Relaxed structures: I-43d Cu15Si4(110) on R-3c PrAlO3(10-14)

2 cells of Cu15Si4(110) on 3 of PrAlO3(10-14), with [001] along [3-2-1-1]; the film is strained by −3.7% and −4.0% in the plane and +4.5% along its normal. The learned potential PET-MAD placed the film on the substrate, for up to three pairs of terminations. DFT then relaxed up to 6 Å on each side of the interface, with the rest of the substrate held and the rest of the film rigid, and the same atoms of each slab alone.

The strained slab of I-43d Cu15Si4(110) alone (120 Cu and 32 Si atoms), relaxed in r2SCAN+rVV10:
152
Lattice="5.3346 7.5216 0 -10.6693 7.5216 0 0 0 26.88" pbc="T T F"
Cu -9.323 7.944 6.717
Cu -1.316 7.95 6.72
Cu 2.533 8.543 6.723
Cu -5.462 8.553 6.721
Si -7.627 6.325 6.936
Si 0.379 6.33 6.936
Cu -7.177 10.284 6.853
Cu 0.821 10.277 6.854
Cu -0.532 1.922 7.089
Cu -6.077 4.594 7.064
Cu 1.929 4.599 7.063
Cu -3.194 9.45 7.09
Si -2.386 3.359 7.418
Si -3.63 7.165 7.38
Si 4.368 7.161 7.384
Si -5.051 10.883 7.424
Cu -1.819 5.719 7.536
Cu -4.487 13.241 7.55
Si 1.537 2.441 8.057
Cu -0.194 4.11 8.129
Si -1.129 9.962 8.068
Cu -2.862 11.633 8.143
Cu -5.732 6.647 8.333
Cu 2.268 6.644 8.345
Cu -7.467 8.299 8.258
Cu 0.536 8.298 8.268
Cu -3.938 4.971 8.371
Cu -6.605 12.492 8.379
Cu -2.015 1.476 9.015
Cu -4.677 8.995 9.015
Cu -10.027 7.843 9.103
Cu -2.027 7.842 9.105
Cu -6.795 10.304 9.393
Cu 1.208 10.308 9.394
Cu 0.077 6.245 9.457
Cu -7.918 6.252 9.46
Cu 1.861 4.285 9.614
Cu -0.803 11.813 9.616
Cu -2.009 3.807 9.847
Cu -4.679 11.321 9.856
Cu 0.048 2.504 10.096
Cu -4.128 6.934 10.11
Cu 3.877 6.939 10.114
Cu -2.617 10.025 10.102
Si -6.356 8.056 10.458
Si 1.647 8.057 10.462
Cu -8.477 9.078 10.569
Cu -0.474 9.078 10.569
Cu -2.042 5.995 10.757
Cu -4.707 13.515 10.751
Si -4.073 4.633 10.948
Si -6.742 12.154 10.947
Si -0.076 4.61 11.135
Si -2.744 12.133 11.134
Cu -6.021 5.96 11.425
Cu 1.982 5.959 11.421
Cu -1.776 1.516 11.54
Cu -4.443 9.034 11.54
Si 0.334 0.567 11.684
Si -2.332 8.09 11.686
Cu -8.122 6.985 11.897
Cu -0.119 6.984 11.897
Cu -6.591 10.002 11.925
Cu 1.41 10.002 11.926
Cu 1.967 3.679 12.114
Cu -0.701 11.2 12.114
Cu -2.068 4.269 12.412
Cu -4.735 11.79 12.412
Cu -3.904 6.395 12.587
Cu 4.098 6.395 12.587
Cu -0.131 2.714 12.809
Cu -2.799 10.236 12.809
Cu -6.061 7.914 13.033
Cu 1.941 7.914 13.033
Cu -8.683 8.934 13.208
Cu -0.681 8.934 13.208
Cu 0.092 5.001 13.504
Cu -2.575 12.523 13.504
Cu -4.099 4.12 13.705
Cu -1.764 6.569 13.723
Cu -6.766 11.642 13.705
Cu -4.431 14.091 13.723
Si -2.343 2.425 13.924
Si -5.01 9.947 13.924
Cu -0.723 0.753 14.088
Cu -3.39 8.275 14.088
Cu -5.743 5.763 14.194
Cu 2.259 5.763 14.194
Si 1.656 3.403 14.532
Si -1.011 10.924 14.532
Si -7.679 7.163 14.633
Si 0.323 7.163 14.633
Cu -7.083 9.527 14.989
Cu 0.918 9.527 14.989
Cu -2.079 4.494 15.077
Cu -4.746 12.015 15.077
Si -3.671 6.193 15.206
Si 4.331 6.193 15.206
Cu -0.461 2.791 15.428
Cu -5.404 7.899 15.417
Cu 2.598 7.9 15.417
Cu -3.129 10.312 15.428
Cu -9.259 8.756 15.662
Cu -1.257 8.756 15.662
Cu -7.318 5.196 15.946
Cu 0.684 5.196 15.946
Cu -4.738 4.149 16.142
Cu -7.405 11.67 16.142
Cu -1.424 6.477 16.3
Cu -4.092 13.998 16.3
Cu -2.601 2.586 16.617
Cu -5.268 10.108 16.617
Cu -3.392 8.004 16.753
Cu 4.61 8.004 16.753
Cu -7.329 7.531 16.949
Cu 0.673 7.531 16.949
Cu 1.213 3.195 17.131
Cu -1.454 10.717 17.131
Cu -5.256 6.27 17.211
Cu 2.746 6.27 17.211
Si -0.981 4.3 17.372
Si -3.649 11.822 17.372
Cu -3.097 5.262 17.503
Cu -5.764 12.784 17.503
Cu -7.383 9.735 17.911
Cu 0.618 9.735 17.911
Si -9.393 8.444 18.128
Si -1.391 8.444 18.128
Cu -0.718 2.243 18.441
Si -5.382 8.399 18.401
Si 2.62 8.399 18.401
Cu -3.385 9.765 18.441
Cu -7.096 5.28 18.573
Cu 0.906 5.28 18.573
Si -4.914 4.377 18.8
Si 3.088 4.377 18.8
Cu -1.284 6.247 18.868
Cu -3.951 13.769 18.868
Cu -2.842 3.198 19.039
Cu -5.509 10.72 19.039
Cu -3.3 7.513 19.228
Cu 4.702 7.513 19.228
Cu -7.438 7.701 19.38
Cu 0.565 7.701 19.38
Cu 1.388 2.922 19.524
Cu -1.279 10.444 19.524
Cu -5.362 6.451 19.796
Cu 2.64 6.452 19.796
Cu -0.801 4.162 19.918
Cu -3.469 11.684 19.918
Cu -3.16 5.298 20.117
Cu -5.827 12.819 20.117

The interface (42 Al, 120 Cu, 126 O, 42 Pr and 32 Si atoms), relaxed in r2SCAN+rVV10:
362
Lattice="5.3346 7.5216 0 -10.6693 7.5216 0 0 0 48" pbc="T T F"
O -3.661 3.665 7.433
O 1.674 3.665 7.433
O -7.012 7.427 7.435
O -1.678 7.427 7.435
O 3.657 7.427 7.435
O -3.661 11.187 7.433
O 0.041 1.766 8.404
O -5.375 5.529 8.402
Pr -2.66 5.529 8.389
O -0.04 5.529 8.402
Pr 2.675 5.529 8.389
Pr -8.011 9.287 8.389
O -5.293 9.288 8.404
Pr -2.676 9.287 8.389
O 0.041 9.288 8.404
Pr 2.658 9.287 8.389
O -5.375 13.051 8.402
Pr -2.659 13.05 8.389
Al -5.123 3.655 8.527
Al 0.211 3.655 8.527
Al -5.547 7.415 8.529
Al -0.212 7.415 8.529
Al 5.122 7.415 8.529
Al -5.123 11.177 8.527
O -1.434 3.612 9.547
O -6.769 11.134 9.547
O -1.434 11.134 9.547
O -9.237 7.373 9.552
O -3.902 7.373 9.552
O 1.432 7.373 9.552
O -4.144 3.704 10.037
O 1.191 3.704 10.037
O -6.528 7.465 10.039
O -1.194 7.465 10.039
O 4.141 7.465 10.039
O -4.144 11.226 10.037
Pr 0.009 1.772 11.144
Al -2.663 3.659 11.129
Pr -5.345 5.533 11.144
O -2.569 5.539 11.125
Pr -0.01 5.533 11.144
O 2.765 5.539 11.125
Al -8.008 7.421 11.13
Al -2.673 7.421 11.13
Al 2.661 7.421 11.13
O -8.099 9.301 11.124
Pr -5.325 9.294 11.144
O -2.764 9.301 11.124
Pr 0.009 9.294 11.144
O 2.57 9.301 11.124
Al -7.997 11.181 11.129
Al -2.663 11.181 11.129
Pr -5.345 13.055 11.144
O -2.569 13.061 11.125
O -1.211 3.567 12.338
O -9.458 7.328 12.34
O -4.124 7.328 12.34
O 1.211 7.328 12.34
O -6.546 11.089 12.338
O -1.211 11.089 12.338
O -3.872 3.768 12.619
O 1.462 3.768 12.619
O -6.798 7.529 12.618
O -1.463 7.529 12.618
O 3.872 7.529 12.618
O -3.872 11.29 12.619
O 0.22 1.789 13.811
Al 0 3.67 13.811
O -5.555 5.55 13.811
Pr -2.667 5.55 13.811
O -0.22 5.55 13.811
Pr 2.667 5.55 13.811
Al -5.335 7.43 13.811
Al 0 7.431 13.811
Pr -8.002 9.311 13.811
O -5.114 9.311 13.811
Pr -2.667 9.311 13.811
O 0.22 9.311 13.811
Pr 2.667 9.311 13.811
Al -5.335 11.191 13.811
Al 0 11.191 13.811
O -5.555 13.072 13.811
Pr -2.667 13.072 13.811
Al -5.335 14.952 13.811
O -1.444 3.525 15.027
O -9.226 7.286 15.027
O -3.891 7.286 15.027
O 1.444 7.286 15.027
O -6.778 11.046 15.027
O -1.444 11.046 15.027
O -4.111 3.837 15.246
O 1.224 3.837 15.246
O -6.558 7.598 15.246
O -1.223 7.598 15.246
O 4.111 7.598 15.246
O -4.111 11.359 15.246
Pr 0 1.812 16.462
Al -2.667 3.692 16.462
O -7.782 5.573 16.462
Pr -5.335 5.573 16.462
O -2.447 5.573 16.462
Pr 0 5.573 16.462
O 2.888 5.573 16.462
Al -8.002 7.453 16.462
Al -2.667 7.453 16.462
Al 2.667 7.453 16.462
O -8.222 9.334 16.462
Pr -5.335 9.334 16.462
O -2.888 9.334 16.462
Pr 0 9.334 16.462
O 2.447 9.334 16.462
Al -8.002 11.214 16.462
Al -2.667 11.214 16.462
Pr -5.335 13.095 16.462
O -1.224 3.548 17.678
O -9.446 7.308 17.678
O -4.111 7.308 17.678
O 1.224 7.308 17.678
O -6.558 11.069 17.678
O -1.224 11.069 17.678
O -3.891 3.86 17.897
O 1.444 3.86 17.897
O -6.779 7.621 17.897
O -1.444 7.621 17.897
O 3.891 7.621 17.897
O -3.891 11.382 17.897
O 0.22 1.835 19.113
Al 0 3.715 19.113
O -5.555 5.596 19.113
Pr -2.667 5.596 19.113
O -0.22 5.596 19.113
Pr 2.667 5.596 19.113
Al -5.335 7.476 19.113
Al 0 7.476 19.113
Pr -8.002 9.357 19.113
O -5.114 9.357 19.113
Pr -2.667 9.357 19.113
O 0.22 9.357 19.113
Pr 2.667 9.357 19.113
Al -5.335 11.237 19.113
Al 0 11.237 19.113
O -5.555 13.117 19.113
Pr -2.667 13.117 19.113
Al -5.335 14.998 19.113
O -1.496 3.609 20.265
O -9.177 7.371 20.27
O -3.853 7.373 20.293
O 1.496 7.368 20.275
O -6.808 11.12 20.316
O -1.491 11.123 20.276
O -4.15 3.838 20.617
O 1.188 3.835 20.608
O -6.525 7.613 20.605
O -1.187 7.607 20.614
O 4.149 7.59 20.613
O -4.147 11.36 20.61
Pr -0.005 1.859 21.734
Pr -0.015 5.649 21.75
Al -2.649 3.745 21.783
O -7.858 5.615 21.772
Pr -5.331 5.628 21.768
O -2.543 5.622 21.783
O 2.799 5.615 21.779
Al -8.02 7.489 21.756
Al -2.674 7.494 21.797
Al 2.654 7.495 21.795
O -8.152 9.375 21.809
Pr -5.311 9.385 21.767
O -2.8 9.38 21.797
Pr 0.021 9.401 21.762
O 2.555 9.383 21.788
Al -8.005 11.266 21.795
Al -2.646 11.252 21.777
Pr -5.38 13.124 21.757
O -1.131 3.686 22.808
O -9.533 7.383 22.826
O 1.141 7.472 22.83
O -1.133 11.216 22.843
O -4.175 7.444 22.878
O -6.529 11.183 22.934
O -3.8 3.827 23.42
O 1.543 3.83 23.387
O 3.805 7.534 23.413
O -6.833 7.583 23.36
O -1.537 7.566 23.402
O -3.848 11.327 23.372
O 0.083 1.868 24.28
Al -0.093 3.758 24.271
O -0.07 5.657 24.276
Al -10.555 7.505 24.323
Al 0.131 7.523 24.328
O -5.431 5.635 24.386
Pr -7.991 5.664 24.425
Al -5.206 7.482 24.352
Pr -8.043 9.396 24.428
O -5.252 9.386 24.404
O 0.049 9.398 24.362
Al -5.444 11.251 24.367
Al -0.135 11.265 24.379
Pr -2.669 1.913 24.534
Pr -2.694 9.364 24.53
O -5.429 13.124 24.456
Pr -2.615 5.63 24.596
Pr 2.674 5.633 24.615
O -9.068 7.546 25.35
O -1.452 3.757 25.435
O 1.566 7.47 25.445
O -1.66 11.257 25.376
O -3.834 7.476 25.538
O -6.822 11.133 25.657
Cu -0.092 4.08 26.892
Cu -2.516 11.605 27.041
Cu 0.756 6.585 27.11
Cu -9.035 8.024 27.221
Cu -5.106 8.735 27.212
Cu -0.945 8.26 27.302
Si -6.749 10.584 27.325
Cu 2.923 8.704 27.427
Cu -7.206 6.378 27.536
Cu -3.182 7.178 27.459
Si 1.224 10.39 27.481
Cu -5.465 4.713 27.56
Cu 4.702 7.12 27.692
Cu 2.099 4.696 27.763
Si -0.175 1.917 27.991
Si -1.267 5.826 28.066
Si -2.778 9.497 28.096
Si -4.042 13.217 28.116
Cu -4.643 10.912 28.188
Cu -1.985 3.388 28.434
Cu -6.958 8.453 28.687
Cu -8.678 10.047 28.715
Cu -3.478 5.17 28.842
Si 2.642 6.736 28.8
Si -5.258 6.783 28.765
Cu -6.307 12.505 28.796
Cu 0.997 8.439 28.857
Cu -0.682 10.187 28.94
Cu 0.115 4.074 29.308
Cu -2.623 11.623 29.401
Cu -9.716 7.713 29.511
Cu -1.809 7.668 29.553
Cu -4.391 8.83 29.673
Cu -1.662 1.275 29.807
Cu 0.395 6.393 29.874
Cu -7.619 6.431 30.005
Cu -3.842 2.939 30.077
Cu -6.567 10.363 30.132
Cu -5.616 4.923 30.234
Cu 2.365 4.844 30.295
Cu -4.412 12.971 30.546
Cu -1.698 5.449 30.579
Cu 0.472 2.18 30.77
Cu 4.192 6.642 30.76
Cu -3.816 6.686 30.827
Cu -2.263 9.656 30.797
Si -8.054 8.647 31.017
Si -0.076 8.612 31.056
Cu 2.044 7.606 31.192
Cu -5.939 7.673 31.159
Cu -1.662 3.183 31.33
Cu -4.358 10.709 31.285
Si 0.352 4.54 31.643
Si -2.315 12.071 31.674
Si -3.647 4.554 31.758
Si -6.324 12.057 31.761
Cu -0.365 10.724 32.009
Cu -9.948 7.625 32.123
Cu -8.365 10.713 32.114
Cu -1.953 7.637 32.179
Si -1.401 1.079 32.331
Si -4.069 8.62 32.331
Cu 0.198 6.694 32.544
Cu -6.247 9.714 32.55
Cu 1.74 9.711 32.519
Cu -7.784 6.717 32.553
Cu -5.69 5.481 32.758
Cu 2.312 5.481 32.758
Cu -1.666 4.896 33.051
Cu -4.333 12.418 33.051
Cu 0.17 2.769 33.227
Cu -2.497 10.291 33.227
Cu -3.602 6.451 33.449
Cu 4.4 6.451 33.449
Cu -8.342 8.772 33.672
Cu -0.34 8.772 33.672
Cu -5.719 7.752 33.848
Cu 2.283 7.752 33.848
Cu -3.825 4.163 34.143
Cu -6.492 11.685 34.143
Cu 0.366 5.044 34.345
Cu -2.302 12.566 34.345
Cu -1.969 2.595 34.362
Cu -4.637 10.117 34.362
Si -9.392 6.739 34.563
Si -1.39 6.739 34.563
Cu -0.343 0.89 34.728
Cu -3.01 8.411 34.728
Cu 2.01 3.402 34.834
Cu -0.658 10.923 34.834
Si -5.38 5.764 35.151
Si 2.623 5.764 35.151
Si -6.732 9.516 35.246
Si 1.27 9.516 35.246
Cu -7.323 7.141 35.63
Cu 0.679 7.141 35.63
Cu -1.632 4.673 35.749
Cu -4.299 12.194 35.749
Si -0.06 2.96 35.846
Si -2.727 10.482 35.846
Cu -3.268 6.358 36.044
Cu -9.002 8.786 36.017
Cu -1 8.786 36.017
Cu -5.936 13.88 36.044
Cu -5.156 7.923 36.287
Cu 2.846 7.923 36.287
Cu -4.426 3.976 36.606
Cu -7.093 11.498 36.606
Cu -6.912 4.999 36.797
Cu 1.09 4.999 36.797
Cu -2.352 2.673 36.95
Cu -5.019 10.194 36.95
Cu -0.356 1.068 37.336
Cu -9.136 6.65 37.289
Cu -1.134 6.65 37.289
Cu -3.024 8.59 37.336
Cu -7.113 9.057 37.57
Cu 0.889 9.057 37.57
Cu -4.902 6.04 37.806
Cu 3.1 6.04 37.806
Cu 1.487 2.803 37.873
Cu -1.181 10.325 37.873
Cu -0.644 3.924 38.05
Si -2.741 4.949 38.025
Cu -3.311 11.446 38.05
Si -5.409 12.471 38.025
Cu -7.057 6.89 38.647
Cu 0.945 6.89 38.647
Si -4.979 8.308 38.808
Si 3.023 8.308 38.808
Cu -4.642 3.886 39.11
Cu -7.31 11.407 39.11
Cu -3.027 7.028 39.27
Cu 4.975 7.028 39.27
Si -8.96 8.207 39.255
Si -0.958 8.207 39.255
Si 1.114 4.668 39.431
Si -1.553 12.189 39.431
Cu -2.408 3.05 39.504
Cu -5.075 10.572 39.504
Cu -0.287 1.964 39.61
Cu -2.955 9.485 39.61
Cu -0.996 5.737 39.655
Cu -3.663 13.259 39.655
Cu -6.845 9.003 40.027
Cu 1.157 9.003 40.027
Cu -5.255 6.258 40.18
Cu 2.747 6.258 40.18
Cu 1.817 2.719 40.493
Cu -0.85 10.241 40.493
Cu -3.17 5.038 40.605
Cu -5.838 12.559 40.605

The strained slab of I-43d Cu15Si4(110) alone (120 Cu and 32 Si atoms), relaxed in r2SCAN+rVV10:
152
Lattice="5.3346 7.5216 0 -10.6693 7.5216 0 0 0 26.88" pbc="T T F"
Cu 0.424 4.206 6.659
Cu -2.251 11.73 6.658
Cu -7.062 6.595 6.831
Cu 0.94 6.592 6.836
Cu -9.01 8.186 6.793
Cu -1.01 8.182 6.793
Cu -1.993 3.619 6.907
Cu -5.22 8.706 6.889
Cu 2.783 8.708 6.891
Cu -4.668 11.14 6.898
Si -0.271 2.001 7.219
Cu -5.315 4.856 7.161
Cu 2.697 4.858 7.159
Si -2.942 9.523 7.213
Si -6.835 10.386 7.166
Si 1.173 10.392 7.173
Cu -3.248 7.178 7.315
Cu 4.753 7.177 7.315
Si -1.208 5.844 7.444
Si -3.878 13.366 7.436
Cu 1.785 2.74 8.312
Cu -0.887 10.262 8.306
Si -5.302 6.833 8.376
Si 2.699 6.835 8.378
Cu -7.149 8.426 8.439
Cu 0.851 8.429 8.437
Cu -3.278 4.99 8.496
Cu -5.938 12.511 8.499
Cu -0.473 3.875 8.876
Cu -3.155 11.391 8.872
Cu -9.631 7.71 9.104
Cu -1.631 7.713 9.105
Cu -1.647 1.439 9.197
Cu -4.315 8.96 9.197
Cu -7.547 6.199 9.344
Cu 0.455 6.209 9.355
Cu -3.949 2.882 9.67
Cu -6.613 10.404 9.666
Cu -5.529 4.881 9.778
Cu 2.472 4.88 9.775
Cu -1.66 5.568 10.258
Cu -3.756 6.768 10.284
Cu 4.245 6.768 10.284
Cu -4.325 13.092 10.263
Cu 0.431 2.166 10.352
Cu -2.237 9.69 10.352
Cu -5.96 7.645 10.642
Cu 2.044 7.65 10.645
Si -8.087 8.628 10.672
Si -0.085 8.628 10.672
Cu -1.723 3.2 10.92
Cu -4.391 10.721 10.922
Si 0.368 4.518 11.13
Si -2.299 12.038 11.127
Si -3.648 4.586 11.289
Si -6.316 12.107 11.288
Cu -8.374 10.744 11.624
Cu -0.372 10.744 11.626
Cu -9.971 7.675 11.767
Cu -1.969 7.675 11.766
Si -1.426 1.099 11.869
Si -4.094 8.62 11.868
Cu -7.814 6.678 12.049
Cu 0.188 6.679 12.05
Cu -6.277 9.706 12.088
Cu 1.726 9.707 12.09
Cu -5.696 5.488 12.314
Cu 2.306 5.488 12.314
Cu -1.672 4.903 12.607
Cu -4.339 12.425 12.607
Cu 0.164 2.777 12.782
Cu -2.503 10.298 12.782
Cu -3.608 6.458 13.004
Cu 4.394 6.458 13.004
Cu -8.348 8.779 13.228
Cu -0.346 8.779 13.228
Cu -5.725 7.759 13.403
Cu 2.277 7.759 13.403
Cu -3.831 4.171 13.699
Cu -6.498 11.692 13.699
Cu -1.975 2.603 13.918
Cu 0.36 5.052 13.9
Cu -4.643 10.124 13.918
Cu -2.308 12.573 13.9
Si -9.398 6.747 14.119
Si -1.396 6.747 14.119
Cu -0.349 0.897 14.283
Cu -3.016 8.419 14.283
Cu 2.004 3.409 14.389
Cu -0.664 10.931 14.389
Si -5.386 5.772 14.707
Si 2.616 5.772 14.707
Si -6.738 9.524 14.802
Si 1.264 9.524 14.802
Cu -7.329 7.148 15.185
Cu 0.673 7.148 15.185
Cu -1.638 4.68 15.304
Cu -4.305 12.202 15.304
Si -0.066 2.967 15.402
Si -2.733 10.489 15.402
Cu -3.274 6.366 15.599
Cu -9.008 8.794 15.572
Cu -1.006 8.794 15.572
Cu -5.942 13.887 15.599
Cu -5.162 7.931 15.842
Cu 2.84 7.931 15.842
Cu -4.432 3.984 16.162
Cu -7.099 11.505 16.162
Cu -6.918 5.006 16.353
Cu 1.084 5.006 16.353
Cu -2.358 2.68 16.505
Cu -5.025 10.202 16.505
Cu -9.142 6.657 16.844
Cu -1.14 6.657 16.844
Cu -0.362 1.076 16.892
Cu -3.03 8.597 16.892
Cu -7.119 9.065 17.125
Cu 0.883 9.065 17.125
Cu 1.481 2.811 17.428
Cu -4.908 6.047 17.362
Cu 3.094 6.047 17.362
Cu -1.187 10.332 17.428
Cu -0.65 3.932 17.605
Si -2.747 4.957 17.581
Cu -3.317 11.454 17.605
Si -5.415 12.479 17.581
Cu -7.063 6.898 18.202
Cu 0.939 6.898 18.202
Si -4.985 8.316 18.364
Si 3.017 8.316 18.364
Cu -4.648 3.893 18.666
Cu -7.316 11.415 18.666
Cu -3.033 7.035 18.825
Cu 4.969 7.035 18.825
Si -8.966 8.215 18.811
Si -0.964 8.215 18.811
Si 1.108 4.675 18.986
Si -1.559 12.197 18.986
Cu -2.414 3.058 19.059
Cu -5.081 10.58 19.059
Cu -0.293 1.971 19.165
Cu -1.002 5.745 19.211
Cu -2.961 9.493 19.165
Cu -3.669 13.267 19.211
Cu -6.851 9.01 19.582
Cu 1.151 9.01 19.582
Cu -5.261 6.265 19.736
Cu 2.741 6.265 19.736
Cu 1.811 2.727 20.048
Cu -0.856 10.248 20.048
Cu -3.176 5.045 20.161
Cu -5.844 12.567 20.161
